Relaxed structures: P42/mnm GeO2(110) on P3121 BaZnO2(10-12)

4 cells of GeO2(110) on 1 of BaZnO2(10-12), with [001] along [1-210]; the film is strained by +1.9% and −2.2% in the plane and −0.4% along its normal. The learned potential PET-MAD placed the film on the substrate, for up to three pairs of terminations. DFT then relaxed up to 6 Å on each side of the interface, with the rest of the substrate held and the rest of the film rigid, and the same atoms of each slab alone.

The interface (21 Ba, 48 Ge, 138 O and 21 Zn atoms), relaxed in r2SCAN+rVV10:
228
Lattice="5.8628 0 0 0 12.1664 0 0 0 51.2" pbc="T T F"
O 5.608 2.209 6.844
O 1.298 6.515 6.761
Zn 1.014 1.015 7.092
Ba 3.709 7.023 7.12
O 2.315 11.988 7.322
Ba 0.828 4.258 7.927
Zn 3.113 10.528 8.092
Zn 1.133 7.358 8.472
O 2.445 8.848 8.522
Ba 3.996 1.588 8.749
O 1.488 1.796 9.313
O 2.465 5.946 9.366
O 5.354 6.98 9.353
O 4.269 11.132 9.501
O 5.046 3.824 9.975
Ba 0.951 11.467 9.967
Zn 4.153 5.499 10.1
Zn 0.528 2.562 10.751
Ba 3.874 8.578 10.765
O 5.128 1.153 11.501
Zn 4.127 11.691 11.47
Ba 1.04 5.914 11.619
O 4.277 5.967 12.06
O 5.354 10.25 12.19
O 2.423 11.212 12.158
O 1.328 3.33 12.309
Ba 3.945 3.379 12.675
O 2.112 8.063 12.756
Zn 1.215 9.754 12.867
Ba 0.904 0.684 13.572
Zn 3.432 6.767 13.572
Zn 1.215 3.78 14.278
O 2.112 5.471 14.389
Ba 3.945 10.154 14.47
O 1.328 10.203 14.836
O 2.423 2.321 14.987
O 5.354 3.284 14.955
O 4.259 7.568 15.106
Ba 1.014 7.617 15.472
O 5.044 0.134 15.553
Zn 4.147 1.825 15.664
Ba 3.836 4.921 16.369
Zn 0.501 11.005 16.369
Zn 4.147 8.017 17.074
O 5.044 9.708 17.185
Ba 1.014 2.226 17.266
O 4.259 2.275 17.632
O 5.354 6.559 17.783
O 2.423 7.522 17.751
O 1.328 11.806 17.902
O 2.112 4.372 18.349
Ba 3.945 11.855 18.268
Zn 1.215 6.063 18.46
Zn 3.432 3.076 19.166
Ba 0.904 9.159 19.166
Zn 1.215 0.089 19.87
O 2.112 1.78 19.982
Ba 3.945 6.463 20.063
O 1.328 6.512 20.429
O 5.393 11.635 20.541
O 4.282 3.954 20.609
O 2.445 10.807 20.588
Ba 1.042 3.888 21.014
O 5.122 8.607 21.286
Zn 4.093 10.209 21.347
Ba 3.785 1.094 21.848
Zn 0.549 7.297 21.998
Zn 4.258 4.272 22.557
O 5.187 5.922 22.852
Ba 0.914 10.751 22.939
O 5.484 2.68 23.009
O 2.558 3.597 23.231
O 4.154 10.814 23.278
O 1.531 8.04 23.562
O 2.167 0.658 23.906
Zn 1.109 2.214 24.085
Ba 4.393 8.209 24.265
Ba 1.374 5.467 24.515
Zn 3.306 11.453 24.917
Ba 3.986 2.495 25.09
Zn 1.54 8.63 25.396
O 0.386 3.445 25.718
O 0.081 9.733 25.816
O 3.049 9.763 25.864
O 3.057 6.748 26.41
O 3.21 0.499 26.512
O 0.182 0.646 26.542
O 0.188 6.717 26.461
Ge 0.272 3.559 27.533
O 4.553 4.781 27.467
O 1.826 2.456 27.64
O 1.741 4.794 27.56
Ge 4.561 6.695 27.614
Ge 0.147 9.744 27.629
Ge 1.667 0.558 27.658
O 4.562 2.47 27.697
Ge 1.645 6.683 27.723
O 1.641 8.525 27.72
Ge 3.113 9.738 27.716
Ge 4.646 0.545 27.768
O 4.552 8.518 27.758
O 1.637 10.903 27.79
O 4.579 10.894 27.814
Ge 3.167 3.681 27.986
O 3.141 0.616 28.942
O 0.173 6.586 28.901
O 3.127 6.584 28.904
O 0.233 0.658 28.967
O 0.22 3.647 29.531
O 0.198 9.7 29.598
O 3.12 9.703 29.616
O 3.152 3.669 29.706
Ge 0.212 0.588 30.819
Ge 3.14 0.583 30.809
O 1.68 1.788 30.831
O 4.607 1.791 30.832
Ge 1.645 3.626 30.849
O 1.66 5.472 30.82
O 4.599 5.473 30.83
Ge 0.195 6.666 30.793
Ge 3.128 6.665 30.809
O 1.66 7.84 30.792
O 4.589 7.837 30.797
Ge 1.659 9.714 30.802
Ge 4.603 9.709 30.798
O 1.672 11.576 30.825
O 4.606 11.573 30.808
Ge 4.637 3.628 30.854
O 0.206 3.627 32.02
O 3.138 3.627 32.02
O 0.206 9.71 32.02
O 3.138 9.71 32.02
O 0.206 0.582 32.7
O 3.138 0.582 32.7
O 0.206 6.666 32.7
O 3.138 6.666 32.7
Ge 1.672 0.585 33.909
Ge 4.603 0.585 33.909
O 1.673 2.445 33.906
O 4.604 2.445 33.906
Ge 0.206 3.627 33.909
Ge 3.138 3.627 33.909
O 1.672 4.809 33.911
O 4.603 4.809 33.911
Ge 1.672 6.669 33.909
Ge 4.603 6.669 33.909
O 1.673 8.528 33.906
O 4.604 8.528 33.906
Ge 0.206 9.71 33.909
Ge 3.138 9.71 33.909
O 1.672 10.893 33.911
O 4.603 10.893 33.911
O 0.206 0.586 35.118
O 3.138 0.586 35.118
O 0.206 6.669 35.118
O 3.138 6.669 35.118
O 0.206 3.624 35.798
O 3.138 3.624 35.798
O 0.206 9.707 35.798
O 3.138 9.707 35.798
Ge 0.206 0.585 37.007
Ge 3.138 0.585 37.007
O 1.672 1.768 37.008
O 4.603 1.768 37.008
Ge 1.672 3.627 37.006
Ge 4.603 3.627 37.006
O 1.673 5.486 37.003
O 4.604 5.486 37.003
Ge 0.206 6.668 37.007
Ge 3.138 6.668 37.007
O 1.672 7.851 37.008
O 4.603 7.851 37.008
Ge 1.672 9.71 37.006
Ge 4.603 9.71 37.006
O 1.673 11.569 37.003
O 4.604 11.569 37.003
O 0.206 3.627 38.215
O 3.138 3.627 38.215
O 0.206 9.71 38.215
O 3.138 9.71 38.215
O 0.206 0.582 38.895
O 3.138 0.582 38.895
O 0.206 6.666 38.895
O 3.138 6.666 38.895
Ge 1.672 0.583 40.042
Ge 4.603 0.583 40.042
Ge 1.672 6.666 40.042
Ge 4.603 6.666 40.042
O 1.672 2.426 40.097
O 4.603 2.426 40.097
O 1.672 4.823 40.102
O 4.603 4.823 40.102
O 1.672 8.509 40.097
O 4.603 8.509 40.097
O 1.672 10.907 40.102
O 4.603 10.907 40.102
Ge 0.206 3.625 40.158
Ge 3.137 3.625 40.158
Ge 0.206 9.708 40.158
Ge 3.137 9.708 40.158
O 0.205 0.585 41.282
O 3.137 0.585 41.282
O 0.205 6.668 41.282
O 3.137 6.668 41.282
O 0.207 3.621 42.017
O 3.138 3.621 42.017
O 0.207 9.704 42.017
O 3.138 9.704 42.017
Ge 0.204 0.582 43.065
Ge 3.135 0.582 43.065
Ge 0.204 6.665 43.065
Ge 3.135 6.665 43.065
O 1.669 1.712 43.369
O 4.601 1.712 43.369
Ge 1.668 3.623 43.399
Ge 4.6 3.623 43.399
O 1.671 5.533 43.361
O 4.602 5.533 43.361
O 1.669 7.796 43.369
O 4.601 7.796 43.369
Ge 1.668 9.706 43.399
Ge 4.6 9.706 43.399
O 1.671 11.616 43.361
O 4.602 11.616 43.361
O 0.202 3.626 44.455
O 3.134 3.626 44.455
O 0.202 9.71 44.455
O 3.134 9.71 44.455

The strained slab of P42/mnm GeO2(110) alone (48 Ge and 96 O atoms), relaxed in r2SCAN+rVV10:
144
Lattice="5.8628 0 0 0 12.1664 0 0 0 32" pbc="T T F"
O 0.204 0.589 7
O 3.135 0.588 7
O 0.207 6.672 7.001
O 3.139 6.671 7
Ge 1.67 0.588 8.049
Ge 4.601 0.586 8.049
Ge 1.673 6.669 8.049
Ge 4.604 6.671 8.049
O 1.67 2.494 8.111
O 4.603 2.493 8.109
O 1.671 4.763 8.11
O 4.601 4.764 8.108
O 1.67 8.574 8.11
O 4.603 8.576 8.114
O 1.671 10.849 8.109
O 4.602 10.847 8.113
Ge 0.205 3.629 8.395
Ge 3.137 3.628 8.395
Ge 0.206 9.712 8.395
Ge 3.136 9.711 8.395
O 0.204 0.59 9.442
O 3.135 0.584 9.441
O 0.207 6.676 9.441
O 3.138 6.674 9.441
O 0.206 3.626 10.177
O 3.139 3.625 10.177
O 0.208 9.709 10.177
O 3.138 9.709 10.177
Ge 0.208 0.588 11.293
Ge 3.139 0.587 11.293
Ge 0.207 6.671 11.293
Ge 3.139 6.671 11.293
O 1.674 1.786 11.359
O 4.605 1.786 11.362
Ge 1.673 3.63 11.413
Ge 4.604 3.63 11.414
O 1.673 5.474 11.357
O 4.605 5.473 11.36
O 1.673 7.869 11.361
O 4.604 7.869 11.36
Ge 1.673 9.712 11.414
Ge 4.604 9.713 11.413
O 1.673 11.556 11.357
O 4.605 11.556 11.355
O 0.207 3.632 12.563
O 3.139 3.632 12.563
O 0.207 9.716 12.563
O 3.139 9.716 12.563
O 0.207 0.588 13.243
O 3.139 0.588 13.243
O 0.207 6.671 13.243
O 3.139 6.671 13.243
O 1.674 2.45 14.449
O 4.605 2.45 14.449
O 1.674 8.533 14.449
O 4.605 8.533 14.449
Ge 1.673 0.591 14.452
Ge 4.604 0.591 14.452
Ge 0.207 3.632 14.452
Ge 3.139 3.632 14.452
O 1.673 4.815 14.454
O 4.604 4.815 14.454
Ge 1.673 6.674 14.452
Ge 4.604 6.674 14.452
Ge 0.207 9.715 14.452
Ge 3.139 9.715 14.452
O 1.673 10.898 14.454
O 4.604 10.898 14.454
O 0.207 0.591 15.661
O 3.139 0.591 15.661
O 0.207 6.674 15.661
O 3.139 6.674 15.661
O 0.207 3.629 16.341
O 3.139 3.629 16.341
O 0.207 9.712 16.341
O 3.139 9.712 16.341
Ge 0.207 0.591 17.549
Ge 3.139 0.591 17.549
Ge 1.673 3.632 17.549
Ge 4.604 3.632 17.549
O 1.674 5.491 17.546
O 4.605 5.491 17.546
Ge 0.207 6.674 17.549
Ge 3.139 6.674 17.549
Ge 1.673 9.715 17.549
Ge 4.604 9.715 17.549
O 1.674 11.575 17.546
O 4.605 11.575 17.546
O 1.673 1.773 17.551
O 4.604 1.773 17.551
O 1.673 7.856 17.551
O 4.604 7.856 17.551
O 0.207 3.632 18.758
O 3.139 3.632 18.758
O 0.207 9.716 18.758
O 3.139 9.716 18.758
O 0.207 0.588 19.438
O 3.139 0.588 19.438
O 0.207 6.671 19.438
O 3.139 6.671 19.438
Ge 1.673 0.588 20.585
Ge 4.604 0.588 20.585
O 1.673 2.431 20.64
O 4.604 2.431 20.64
O 1.673 4.829 20.645
O 4.604 4.829 20.645
Ge 1.673 6.671 20.585
Ge 4.604 6.671 20.585
O 1.673 8.514 20.64
O 4.604 8.514 20.64
O 1.673 10.912 20.645
O 4.604 10.912 20.645
Ge 0.207 3.63 20.701
Ge 3.138 3.63 20.701
Ge 0.207 9.713 20.701
Ge 3.138 9.713 20.701
O 0.207 0.59 21.825
O 3.138 0.59 21.825
O 0.207 6.673 21.825
O 3.138 6.673 21.825
O 0.208 3.626 22.559
O 3.139 3.626 22.559
O 0.208 9.71 22.559
O 3.139 9.71 22.559
Ge 0.205 0.587 23.608
Ge 3.136 0.587 23.608
Ge 0.205 6.671 23.608
Ge 3.136 6.671 23.608
O 1.671 1.718 23.912
O 4.602 1.718 23.912
Ge 1.669 3.628 23.942
Ge 4.601 3.628 23.942
O 1.672 5.538 23.904
O 4.603 5.538 23.904
O 1.671 7.801 23.912
O 4.602 7.801 23.912
Ge 1.669 9.712 23.942
Ge 4.601 9.712 23.942
O 1.672 11.621 23.904
O 4.603 11.621 23.904
O 0.203 3.632 24.997
O 3.135 3.632 24.997
O 0.203 9.715 24.997
O 3.135 9.715 24.997
